Relaxed surfaces of Ni2TiMg2 (I4mm)

Miller indices refer to the conventional cell with roughly a = 3.0 Å, c = 50.4 Å. A slab's termination, or an adsorbate's site, needn't be the most stable one. Unless it was free, the lattice is the bulk crystal's, which may come from another functional.

A (001) slab (6 Mg, 6 Ni and 3 Ti atoms), relaxed in RPBE with the first 12 atoms held:
15
Lattice="3.0797 0 0 0 3.0797 0 0 0 38.0703" pbc="T T F"
Mg 0 0 6.142
Ni 1.54 1.54 7.781
Ti 0 0 9.162
Ni 1.54 1.54 10.506
Mg 0 0 12.233
Mg 1.54 1.54 14.758
Ni 0 0 16.514
Ti 1.54 1.54 17.812
Ni 0 0 19.336
Ti 1.54 1.54 20.847
Ni 0 0 22.147
Mg 1.54 1.54 23.89
Mg 0 0 26.365
Ni 1.54 1.54 27.969
Mg 0 0 29.462

A (001) slab with H added as an adsorbate (1 H, 24 Mg, 24 Ni and 12 Ti atoms), relaxed in RPBE with the first 48 atoms held:
61
Lattice="6.1594 0 0 0 6.1594 0 0 0 38.0703" pbc="T T F"
Mg 0 0 6.142
Mg 3.08 0 6.142
Mg 0 3.08 6.142
Mg 3.08 3.08 6.142
Ni 1.54 1.54 7.781
Ni 4.62 1.54 7.781
Ni 1.54 4.62 7.781
Ni 4.62 4.62 7.781
Ti 0 0 9.162
Ti 3.08 0 9.162
Ti 0 3.08 9.162
Ti 3.08 3.08 9.162
Ni 1.54 1.54 10.506
Ni 4.62 1.54 10.506
Ni 1.54 4.62 10.506
Ni 4.62 4.62 10.506
Mg 0 0 12.233
Mg 3.08 0 12.233
Mg 0 3.08 12.233
Mg 3.08 3.08 12.233
Mg 1.54 1.54 14.758
Mg 4.62 1.54 14.758
Mg 1.54 4.62 14.758
Mg 4.62 4.62 14.758
Ni 0 0 16.514
Ni 3.08 0 16.514
Ni 0 3.08 16.514
Ni 3.08 3.08 16.514
Ti 1.54 1.54 17.812
Ti 4.62 1.54 17.812
Ti 1.54 4.62 17.812
Ti 4.62 4.62 17.812
Ni 0 0 19.336
Ni 3.08 0 19.336
Ni 0 3.08 19.336
Ni 3.08 3.08 19.336
Ti 1.54 1.54 20.847
Ti 4.62 1.54 20.847
Ti 1.54 4.62 20.847
Ti 4.62 4.62 20.847
Ni 0 0 22.147
Ni 3.08 0 22.147
Ni 0 3.08 22.147
Ni 3.08 3.08 22.147
Mg 1.54 1.54 23.89
Mg 4.62 1.54 23.89
Mg 1.54 4.62 23.89
Mg 4.62 4.62 23.89
Mg 0.012 0.012 26.375
Mg 3.067 0.012 26.375
Mg 0.012 3.067 26.375
Mg 3.067 3.067 26.375
Ni 4.621 1.54 27.945
Ni 1.539 4.62 27.945
Ni 4.621 4.62 27.928
Ni 1.539 1.54 28.098
Mg 3.11 3.11 29.429
Mg 6.129 3.11 29.431
Mg 3.11 6.129 29.429
Mg 6.129 6.129 29.431
H 1.541 1.54 29.715

A (001) slab with H added as an adsorbate (1 H, 24 Mg, 24 Ni and 12 Ti atoms), relaxed in RPBE with the first 48 atoms held:
61
Lattice="6.1594 0 0 0 6.1594 0 0 0 38.0703" pbc="T T F"
Mg 0 0 6.108
Mg 3.08 0 6.108
Mg 0 3.08 6.108
Mg 3.08 3.08 6.108
Ni 1.54 1.54 7.602
Ni 4.62 1.54 7.602
Ni 1.54 4.62 7.602
Ni 4.62 4.62 7.602
Mg 0 0 9.205
Mg 3.08 0 9.205
Mg 0 3.08 9.205
Mg 3.08 3.08 9.205
Mg 1.54 1.54 11.681
Mg 4.62 1.54 11.681
Mg 1.54 4.62 11.681
Mg 4.62 4.62 11.681
Ni 0 0 13.423
Ni 3.08 0 13.423
Ni 0 3.08 13.423
Ni 3.08 3.08 13.423
Ti 1.54 1.54 14.723
Ti 4.62 1.54 14.723
Ti 1.54 4.62 14.723
Ti 4.62 4.62 14.723
Ni 0 0 16.234
Ni 3.08 0 16.234
Ni 0 3.08 16.234
Ni 3.08 3.08 16.234
Ti 1.54 1.54 17.759
Ti 4.62 1.54 17.759
Ti 1.54 4.62 17.759
Ti 4.62 4.62 17.759
Ni 0 0 19.056
Ni 3.08 0 19.056
Ni 0 3.08 19.056
Ni 3.08 3.08 19.056
Mg 1.54 1.54 20.812
Mg 4.62 1.54 20.812
Mg 1.54 4.62 20.812
Mg 4.62 4.62 20.812
Mg 0 0 23.338
Mg 3.08 0 23.338
Mg 0 3.08 23.338
Mg 3.08 3.08 23.338
Ni 1.54 1.54 25.064
Ni 4.62 1.54 25.064
Ni 1.54 4.62 25.064
Ni 4.62 4.62 25.064
Ti 3.08 0.014 26.387
Ti 0 3.088 26.422
Ti 3.08 3.065 26.387
Ti 0 6.151 26.422
Ni 1.6 4.62 27.714
Ni 4.559 4.62 27.714
Ni 1.462 1.54 27.833
Ni 4.698 1.54 27.833
Mg 3.08 0.02 29.34
Mg 3.08 3.06 29.34
Mg 0 3.174 29.5
Mg 0 6.065 29.5
H 0 4.62 30.82

A (001) slab with CO added as an adsorbate (1 C, 24 Mg, 24 Ni, 1 O and 12 Ti atoms), relaxed in RPBE with the first 48 atoms held:
62
Lattice="6.1594 0 0 0 6.1594 0 0 0 38.0703" pbc="T T F"
Mg 0 0 6.108
Mg 3.08 0 6.108
Mg 0 3.08 6.108
Mg 3.08 3.08 6.108
Ni 1.54 1.54 7.602
Ni 4.62 1.54 7.602
Ni 1.54 4.62 7.602
Ni 4.62 4.62 7.602
Mg 0 0 9.205
Mg 3.08 0 9.205
Mg 0 3.08 9.205
Mg 3.08 3.08 9.205
Mg 1.54 1.54 11.681
Mg 4.62 1.54 11.681
Mg 1.54 4.62 11.681
Mg 4.62 4.62 11.681
Ni 0 0 13.423
Ni 3.08 0 13.423
Ni 0 3.08 13.423
Ni 3.08 3.08 13.423
Ti 1.54 1.54 14.723
Ti 4.62 1.54 14.723
Ti 1.54 4.62 14.723
Ti 4.62 4.62 14.723
Ni 0 0 16.234
Ni 3.08 0 16.234
Ni 0 3.08 16.234
Ni 3.08 3.08 16.234
Ti 1.54 1.54 17.759
Ti 4.62 1.54 17.759
Ti 1.54 4.62 17.759
Ti 4.62 4.62 17.759
Ni 0 0 19.056
Ni 3.08 0 19.056
Ni 0 3.08 19.056
Ni 3.08 3.08 19.056
Mg 1.54 1.54 20.812
Mg 4.62 1.54 20.812
Mg 1.54 4.62 20.812
Mg 4.62 4.62 20.812
Mg 0 0 23.338
Mg 3.08 0 23.338
Mg 0 3.08 23.338
Mg 3.08 3.08 23.338
Ni 1.54 1.54 25.064
Ni 4.62 1.54 25.064
Ni 1.54 4.62 25.064
Ni 4.62 4.62 25.064
Ti 0.004 3.077 26.396
Ti 3.075 3.077 26.396
Ti 3.081 6.156 26.376
Ti 6.158 6.156 26.376
Ni 1.54 4.615 27.683
Ni 4.62 1.558 27.756
Ni 4.62 4.615 27.826
Ni 1.54 1.602 27.883
Mg 3.086 6.122 29.393
Mg 6.153 6.122 29.393
Mg 3.098 3.154 29.452
Mg 6.141 3.155 29.452
C 1.54 1.476 29.844
O 1.54 2.524 30.701

A (001) slab with CO added as an adsorbate (1 C, 24 Mg, 24 Ni, 1 O and 12 Ti atoms), relaxed in RPBE with the first 48 atoms held:
62
Lattice="6.1594 0 0 0 6.1594 0 0 0 38.0703" pbc="T T F"
Mg 0 0 6.142
Mg 3.08 0 6.142
Mg 0 3.08 6.142
Mg 3.08 3.08 6.142
Ni 1.54 1.54 7.781
Ni 4.62 1.54 7.781
Ni 1.54 4.62 7.781
Ni 4.62 4.62 7.781
Ti 0 0 9.162
Ti 3.08 0 9.162
Ti 0 3.08 9.162
Ti 3.08 3.08 9.162
Ni 1.54 1.54 10.506
Ni 4.62 1.54 10.506
Ni 1.54 4.62 10.506
Ni 4.62 4.62 10.506
Mg 0 0 12.233
Mg 3.08 0 12.233
Mg 0 3.08 12.233
Mg 3.08 3.08 12.233
Mg 1.54 1.54 14.758
Mg 4.62 1.54 14.758
Mg 1.54 4.62 14.758
Mg 4.62 4.62 14.758
Ni 0 0 16.514
Ni 3.08 0 16.514
Ni 0 3.08 16.514
Ni 3.08 3.08 16.514
Ti 1.54 1.54 17.812
Ti 4.62 1.54 17.812
Ti 1.54 4.62 17.812
Ti 4.62 4.62 17.812
Ni 0 0 19.336
Ni 3.08 0 19.336
Ni 0 3.08 19.336
Ni 3.08 3.08 19.336
Ti 1.54 1.54 20.847
Ti 4.62 1.54 20.847
Ti 1.54 4.62 20.847
Ti 4.62 4.62 20.847
Ni 0 0 22.147
Ni 3.08 0 22.147
Ni 0 3.08 22.147
Ni 3.08 3.08 22.147
Mg 1.54 1.54 23.89
Mg 4.62 1.54 23.89
Mg 1.54 4.62 23.89
Mg 4.62 4.62 23.89
Mg 0.007 3.084 26.335
Mg 3.071 3.083 26.319
Mg 0.007 6.155 26.335
Mg 3.071 6.156 26.319
Ni 4.586 1.54 27.796
Ni 1.587 4.62 27.901
Ni 4.584 4.62 27.93
Ni 1.599 1.54 27.99
Mg 6.109 3.102 29.376
Mg 6.109 6.137 29.376
Mg 3.158 3.105 29.469
Mg 3.158 6.134 29.469
C 1.483 1.54 29.88
O 2.459 1.54 30.775

A (001) slab with CO added as an adsorbate (1 C, 24 Mg, 24 Ni, 1 O and 12 Ti atoms), relaxed in RPBE with the first 48 atoms held:
62
Lattice="6.1594 0 0 0 6.1594 0 0 0 38.0703" pbc="T T F"
Mg 0 0 6.108
Mg 3.08 0 6.108
Mg 0 3.08 6.108
Mg 3.08 3.08 6.108
Ni 1.54 1.54 7.602
Ni 4.62 1.54 7.602
Ni 1.54 4.62 7.602
Ni 4.62 4.62 7.602
Mg 0 0 9.205
Mg 3.08 0 9.205
Mg 0 3.08 9.205
Mg 3.08 3.08 9.205
Mg 1.54 1.54 11.681
Mg 4.62 1.54 11.681
Mg 1.54 4.62 11.681
Mg 4.62 4.62 11.681
Ni 0 0 13.423
Ni 3.08 0 13.423
Ni 0 3.08 13.423
Ni 3.08 3.08 13.423
Ti 1.54 1.54 14.723
Ti 4.62 1.54 14.723
Ti 1.54 4.62 14.723
Ti 4.62 4.62 14.723
Ni 0 0 16.234
Ni 3.08 0 16.234
Ni 0 3.08 16.234
Ni 3.08 3.08 16.234
Ti 1.54 1.54 17.759
Ti 4.62 1.54 17.759
Ti 1.54 4.62 17.759
Ti 4.62 4.62 17.759
Ni 0 0 19.056
Ni 3.08 0 19.056
Ni 0 3.08 19.056
Ni 3.08 3.08 19.056
Mg 1.54 1.54 20.812
Mg 4.62 1.54 20.812
Mg 1.54 4.62 20.812
Mg 4.62 4.62 20.812
Mg 0 0 23.338
Mg 3.08 0 23.338
Mg 0 3.08 23.338
Mg 3.08 3.08 23.338
Ni 1.54 1.54 25.064
Ni 4.62 1.54 25.064
Ni 1.54 4.62 25.064
Ni 4.62 4.62 25.064
Ti 0 0 26.407
Ti 3.08 0 26.396
Ti 0 3.08 26.396
Ti 3.08 3.08 26.39
Ni 1.532 1.531 27.781
Ni 4.628 1.531 27.781
Ni 1.531 4.628 27.781
Ni 4.628 4.628 27.781
Mg 0 0 29.428
Mg 3.08 0 29.389
Mg 0 3.08 29.389
Mg 3.08 3.08 29.382
C 0 6.153 31.667
O 0 6.15 32.823
